Relaxed structures from a DFT study of the gas-phase ligand exchange SiBr4 + AlCl3 → SiBr3Cl + AlBrCl2

They can include metastable forms and fragments. Learned potentials proposed many of the starting structures.

A free molecule (4 Br and 1 Si atoms, singlet), relaxed in ωB97X-D3(BJ):
5
pbc="F F F"
Br 1.377 1.603 -0.542
Si 0 0 0.001
Br -2.03 0.568 -0.557
Br 0.559 -1.825 -1.056
Br 0.094 -0.346 2.153

A free molecule (3 Br, 1 Cl and 1 Si atoms, singlet), relaxed in ωB97X-D3(BJ):
5
pbc="F F F"
Cl -0.126 1.019 1.776
Si -0.002 0.015 0.026
Br 0.838 1.324 -1.502
Br 1.284 -1.727 0.281
Br -1.994 -0.631 -0.581

The products' complex (1 Al, 4 Br, 3 Cl and 1 Si atoms, singlet), relaxed in ωB97X-D3(BJ):
9
pbc="F F F"
Br 0.844 -0.039 2.941
Si -0.326 1.024 1.468
Br -0.633 3.089 2.061
Br 0.46 -2.571 0.013
Br 0.859 1.135 -0.434
Al 0.363 -1.109 -1.687
Cl 2.017 -0.96 -2.955
Cl -1.519 -0.685 -2.483
Cl -2.064 0.116 1.076

The reactants' complex (1 Al, 4 Br, 3 Cl and 1 Si atoms, singlet), relaxed in ωB97X-D3(BJ):
9
pbc="F F F"
Br 1.544 1.894 1.791
Si 0.04 0.34 1.789
Br -1.9 1.063 1.181
Br 0.694 -1.271 0.364
Br -0.053 -0.647 3.722
Al -0.024 -0.415 -1.994
Cl -2.04 -0.956 -2.006
Cl 1.309 -1.625 -3.053
Cl 0.429 1.617 -1.795
